Relaxed surfaces of Cu3TaSe4 (P-43m)

Miller indices refer to the conventional cell with roughly a = 5.7 Å. A slab's termination, or an adsorbate's site, needn't be the most stable one. Unless it was free, the lattice is the bulk crystal's, which may come from another functional.

A (100) slab (18 Cu, 24 Se and 6 Ta atoms), relaxed in r2SCAN:
48
Lattice="8.016 0 0 0 8.016 0 0 0 31.9044" pbc="T T F"
Cu 0 0 7.773
Se 0 2.022 8.906
Se 4.008 2.001 8.868
Se 0 5.994 8.906
Se 4.008 6.015 8.868
Ta 4.008 4.008 10.211
Cu 2.052 1.965 10.295
Cu 5.964 1.965 10.295
Cu 2.052 6.051 10.295
Cu 5.964 6.051 10.295
Ta 0 0 10.361
Se 2 0 11.743
Se 6.016 0 11.743
Se 2.02 4.008 11.658
Se 5.995 4.008 11.658
Cu 4.008 4.008 13.078
Cu 0 0 13.155
Se 4.008 2.013 14.522
Se 4.008 6.003 14.522
Se 0 1.992 14.563
Se 0 6.023 14.563
Ta 4.008 4.008 15.926
Ta 0 0 15.979
Cu 2.016 1.992 15.952
Cu 6 1.992 15.952
Cu 2.016 6.024 15.952
Cu 6 6.024 15.952
Se 2.016 4.008 17.341
Se 6 4.008 17.341
Se 1.995 0 17.383
Se 6.021 0 17.383
Cu 4.008 4.008 18.75
Cu 0 0 18.827
Se 0 1.987 20.247
Se 4.008 2.008 20.161
Se 0 6.028 20.247
Se 4.008 6.008 20.161
Ta 4.008 4.008 21.544
Cu 2.043 1.956 21.609
Cu 5.972 1.956 21.609
Cu 2.043 6.06 21.609
Cu 5.972 6.06 21.609
Ta 0 0 21.693
Se 2.007 0 23.036
Se 6.009 0 23.036
Se 1.986 4.008 22.999
Se 6.03 4.008 22.999
Cu 4.008 4.008 24.132

A (100) slab (9 Cu, 12 Se and 3 Ta atoms), relaxed in r2SCAN with the first 11 atoms held:
24
Lattice="5.6681 0 0 0 5.6681 0 0 0 30.4804" pbc="T T F"
Cu 0 0 11.694
Se 4.258 1.41 13.118
Se 1.41 4.258 13.118
Ta 0 0 14.528
Cu 2.834 0 14.528
Cu 0 2.834 14.528
Se 1.41 1.41 15.938
Se 4.258 4.258 15.938
Cu 0 0 17.362
Se 4.258 1.41 18.786
Se 1.41 4.258 18.786
Se 4.264 1.405 7.507
Se 1.405 4.264 7.507
Ta 0 0 8.861
Cu 2.834 0 8.873
Cu 0 2.834 8.873
Se 1.409 1.409 10.299
Se 4.259 4.259 10.299
Ta 0 0 20.171
Cu 2.834 0 20.207
Cu 0 2.834 20.207
Se 1.427 1.427 21.656
Se 4.241 4.241 21.656
Cu 0 0 22.793

A (110) slab (9 Cu, 12 Se and 3 Ta atoms), relaxed in r2SCAN:
24
Lattice="5.6681 0 0 0 8.016 0 0 0 26.924" pbc="T T F"
Se 1.431 4.112 7.441
Cu 0.131 5.982 7.805
Se 4.242 2.037 9.422
Cu 2.823 4.023 9.446
Ta 5.657 3.98 9.439
Se 4.232 6.042 9.519
Cu 5.606 1.988 11.435
Se 1.397 3.969 11.44
Cu 0.024 5.978 11.472
Se 1.396 8.01 11.469
Se 4.236 1.977 13.462
Se 4.258 6.003 13.462
Cu 2.821 7.997 13.462
Ta 5.655 8.009 13.462
Cu 5.606 1.988 15.489
Se 1.397 3.969 15.484
Cu 0.024 5.978 15.452
Se 1.396 8.01 15.455
Se 4.232 6.042 17.405
Se 4.242 2.037 17.502
Cu 2.823 4.023 17.478
Ta 5.657 3.98 17.485
Cu 0.131 5.982 19.119
Se 1.431 4.112 19.483

A (210) slab (15 Cu, 20 Se and 5 Ta atoms), relaxed in r2SCAN with the first 21 atoms held:
40
Lattice="5.6681 0 0 0 12.6744 0 0 0 29.4661" pbc="T T F"
Se 1.41 1.904 11.877
Se 4.258 8.248 11.889
Cu 0 3.802 12.52
Ta 0 10.139 12.52
Cu 2.834 10.139 12.52
Se 1.41 5.7 13.163
Se 4.258 12.031 13.15
Cu 0 7.605 13.787
Se 4.258 3.178 14.424
Se 1.41 9.509 14.411
Ta 0 5.07 15.055
Cu 2.834 5.07 15.055
Cu 0 11.407 15.055
Se 1.41 0.631 15.698
Se 4.258 6.961 15.685
Cu 0 2.535 16.322
Se 1.41 4.439 16.946
Se 4.258 10.783 16.959
Ta 0 0 17.589
Cu 2.834 0 17.589
Cu 0 6.337 17.589
Cu 0.133 1.266 7.761
Se 1.455 3.128 8.056
Se 4.252 0.59 9.355
Cu 2.84 2.517 9.981
Ta 0.01 2.569 9.985
Cu 0.042 8.97 10.217
Se 4.261 4.395 10.608
Se 1.451 10.785 10.578
Cu 0 0.012 11.258
Se 4.27 1.873 18.196
Se 1.413 8.224 18.216
Cu 0.009 10.132 18.856
Se 4.238 5.663 19.43
Se 1.397 12.039 19.44
Cu 2.837 7.579 20.106
Ta 5.667 7.613 20.124
Se 4.263 9.456 20.726
Cu 0.156 5.208 21.071
Se 1.443 6.891 21.986

A (311) slab (18 Cu, 24 Se and 6 Ta atoms), relaxed in r2SCAN with the first 20 atoms held:
48
Lattice="8.016 0 0 4.008 13.293 0 0 0 25.1456" pbc="T T F"
Se 1.994 4.233 10.868
Se 6.022 4.233 10.868
Se 4.008 10.864 10.86
Se 8.016 10.882 10.851
Cu 4.008 0 11.289
Cu 2.004 6.646 11.289
Cu 6.012 6.646 11.289
Ta 8.016 4.834 12.143
Se 2.014 0.607 12.577
Se 6.002 0.607 12.577
Se 8.016 7.239 12.569
Se 4.008 7.257 12.56
Cu 2.004 3.021 12.998
Cu 6.012 3.021 12.998
Cu 4.008 9.668 12.998
Ta 4.008 1.208 13.852
Se 4.008 3.613 14.278
Se 8.016 3.631 14.269
Se 6.002 10.275 14.286
Se 10.03 10.275 14.286
Se 5.985 11.58 7.5
Se 10.047 11.58 7.5
Se 8.016 1.89 8.091
Cu 4.008 7.36 8.128
Cu 1.833 0.511 8.313
Cu 6.183 0.511 8.313
Ta 8.016 12.108 8.701
Se 6.038 7.875 9.147
Se 9.994 7.875 9.147
Se 4.008 1.227 9.182
Cu 5.993 10.323 9.564
Cu 10.038 10.323 9.564
Cu 8.016 3.344 9.852
Ta 4.008 8.482 10.457
Cu 8.016 6.054 14.718
Cu 5.972 12.705 14.701
Cu 10.06 12.705 14.701
Ta 4.008 10.866 15.602
Se 4.008 13.249 16.01
Se 8.016 13.262 16.012
Se 6.055 6.591 16.051
Se 9.977 6.591 16.051
Cu 4.008 2.285 16.198
Cu 6.009 9.003 16.393
Cu 10.023 9.003 16.393
Ta 8.016 7.232 17.238
Se 4.008 9.609 17.656
Se 8.016 9.555 17.694
